Relaxed surfaces of Ba4Ti11O26 (P1)

Miller indices refer to the conventional cell with roughly a = 7.9 Å, b = 7.9 Å, c = 10.0 Å, alpha = 76.2°, beta = 67.0°, gamma = 75.7°. A slab's termination, or an adsorbate's site, needn't be the most stable one. Unless it was free, the lattice is the bulk crystal's, which may come from another functional.

A (110) slab (8 Ba, 52 O and 22 Ti atoms), relaxed in r2SCAN+rVV10 with the first 41 atoms held:
82
Lattice="9.5464 0 0 -1.2499 9.8279 0 0 0 28.2789" pbc="T T F"
O 4.55 5.561 11.729
O 7.111 4.059 11.774
Ti 6.103 2.248 11.886
O 0.16 2.794 11.934
O -0.519 7.656 11.865
O 5.494 0.465 12.008
Ti 9.092 1.101 12.137
O 2.059 6.544 12.08
O 6.792 8.977 12.111
O 4.339 7.872 13.116
Ti 3.607 6.054 13.245
Ba 1.823 9.225 13.174
O 0.599 0.34 13.338
O 7.52 1.505 13.314
Ti 5.289 9.39 13.348
O 2.742 4.227 13.368
O 5.286 2.829 13.531
Ti 8.014 8.025 13.535
Ba 0.047 4.938 13.62
O 7.418 6.452 13.716
Ti 3.799 3.423 14.607
O 4.652 5.329 14.672
O -0.043 7.817 14.683
O 6.662 8.872 14.748
O 2.492 6.739 14.819
O 5.559 0.274 14.876
O 3.055 1.724 14.866
Ti 6.75 2.413 14.944
O 7.704 3.813 15.101
Ba 0.669 0.724 15.928
Ti 4.166 0.799 16.149
O 5.135 2.757 16.121
O 1.903 9.153 16.056
O 7.639 1.334 16.186
Ti 3.74 6.159 16.176
Ti 1.061 7.398 16.193
O 2.89 4.206 16.279
O 0.294 5.527 16.275
Ba 7.177 6.082 16.307
O 4.822 7.625 16.414
Ti 5.658 9.355 16.371
O 0.954 0.309 8.108
Ti 9.034 0.879 9.047
O -0.11 2.682 8.963
O 6.618 9.236 9.181
O 7.16 4.367 9.302
O -0.534 7.661 9.437
Ti 0.688 9.321 9.442
O 1.863 7.782 9.619
Ti 8.476 3.591 10.24
O 6.416 6.734 10.335
Ba 4.232 8.289 10.303
O 2.97 0.555 10.367
Ti 7.541 8.111 10.408
O 0.386 0.225 10.545
O 0.259 5.019 10.518
O 7.687 1.771 10.638
O 5.062 3.118 10.673
Ti 5.984 4.873 10.701
Ti 0.738 6.742 10.745
Ba 2.457 3.206 10.767
Ti 1.465 4.59 17.385
O 2.324 6.481 17.42
O -0.197 7.959 17.418
O 5.509 0.294 17.455
O 4.953 5.281 17.566
O 3.187 1.593 17.67
O 6.874 9.034 17.711
O 0.518 3.111 17.814
Ti 4.339 3.574 17.835
Ba 7.709 1.901 18.828
O 2.69 3.932 18.846
Ti 8.392 8.722 18.802
Ti 2.018 2.056 19.026
O 5.359 2.802 18.985
O 0.634 0.691 19.081
Ti 4.582 0.598 19.352
Ba 4.862 7.587 19.418
O 2.7 8.839 19.358
O 7.66 7.652 19.89
O 6.171 0.281 20.084
O 3.083 1.55 20.288

A (110) slab (12 Ba, 78 O and 33 Ti atoms), relaxed in r2SCAN+rVV10 with the first 60 atoms held:
123
Lattice="9.5464 0 0 -1.2499 9.8279 0 0 0 33.9096" pbc="T T F"
Ti 3.607 6.054 13.245
Ba 1.823 9.225 13.174
O 0.599 0.34 13.338
O 7.52 1.505 13.314
Ti 5.289 9.39 13.348
O 2.742 4.227 13.368
O 5.286 2.829 13.531
Ti 8.014 8.025 13.535
Ba 0.047 4.938 13.62
O 7.418 6.452 13.716
Ti 3.799 3.423 14.607
O 4.652 5.329 14.672
O -0.043 7.817 14.683
O 6.662 8.872 14.748
O 2.492 6.739 14.819
O 5.559 0.274 14.876
O 3.055 1.724 14.866
Ti 6.75 2.413 14.944
O 7.704 3.813 15.101
Ba 0.669 0.724 15.928
Ti 4.166 0.799 16.149
O 5.135 2.757 16.121
O 1.903 9.153 16.056
O 7.639 1.334 16.186
Ti 3.74 6.159 16.176
Ti 1.061 7.398 16.193
O 2.89 4.206 16.279
O 0.294 5.527 16.275
Ba 7.177 6.082 16.307
O 4.822 7.625 16.414
Ti 5.658 9.355 16.371
O 2.343 6.524 17.405
O -0.218 8.025 17.36
O 5.51 0.292 17.495
Ti 1.335 4.713 17.517
O 0.727 2.929 17.639
O 4.939 5.258 17.565
O 3.275 1.613 17.742
O 6.838 9.008 17.711
Ti 4.325 3.566 17.767
O 0.822 0.508 18.747
Ba 7.852 1.861 18.804
O 2.752 3.969 18.945
Ti 8.385 8.518 18.875
Ti 1.771 2.026 18.978
O 5.378 2.805 18.969
O 7.521 6.691 18.998
Ti 4.496 0.662 19.165
O 0.519 5.294 19.161
Ba 4.826 7.402 19.251
O 2.65 8.916 19.347
Ti 8.578 5.887 20.237
O 5.985 0.453 20.313
O -0.116 7.793 20.302
O 3.144 1.508 20.379
O 7.271 9.203 20.449
O 0.792 2.738 20.506
O 7.833 4.189 20.497
Ti 1.982 4.877 20.574
O 2.937 6.277 20.732
O 0.941 0.35 8.137
O -0.159 2.714 8.966
Ti 9.022 0.907 9.083
O 6.611 9.255 9.216
O 7.201 4.46 9.481
O -0.538 7.689 9.458
Ti 0.685 9.376 9.469
O 1.861 7.839 9.626
Ti 8.56 3.633 10.317
Ba 4.239 8.253 10.313
O 2.97 0.623 10.371
Ti 7.564 8.159 10.45
O 0.36 5.022 10.527
O 6.442 6.772 10.497
O 0.375 0.239 10.577
O 7.714 1.798 10.683
O 5.19 3.195 10.74
Ti 0.751 6.777 10.747
Ba 2.579 3.276 10.799
Ti 6.109 4.928 10.922
O 4.417 5.562 11.661
Ti 6.176 2.217 11.889
O 0.243 2.785 11.941
O -0.498 7.637 11.9
O 5.503 0.485 12.008
O 7.308 4.097 11.971
O 2.004 6.664 12.115
O 6.782 9.001 12.146
Ti 9.081 1.16 12.196
O 4.341 7.885 13.101
Ba 5.453 3.262 21.556
O 7.915 1.773 21.685
Ti 8.92 3.239 21.806
O 2.885 3.821 21.825
O 0.359 5.231 21.75
O 7.586 6.605 21.811
Ti -1.004 8.686 21.83
Ti 5.813 9.814 21.836
O 5.047 8.002 21.915
Ba 2.388 8.553 21.881
Ti 2.091 2.059 21.992
O 1.308 0.295 22.069
O 5.815 0.597 23.049
Ti 6.247 7.027 22.979
O 7.105 8.921 23.048
O 0.729 2.783 23.104
O 0.149 7.742 23.16
O 3.317 1.709 23.344
O 7.952 4.051 23.309
O 5.281 5.563 23.431
Ti -0.444 6.024 23.433
Ti 4.838 1.374 24.409
O 7.454 6.4 24.437
Ba 2.932 4.389 24.473
O 0.569 5.286 24.606
O 5.4 3.166 24.709
Ti 6.773 4.526 24.656
O 8.727 1.496 24.997
Ti -0.205 3.088 25.009
Ba 1.366 0.263 25.059
O 4.112 0.314 25.515
O 1.388 2.782 25.737
O 7.839 4.042 25.929
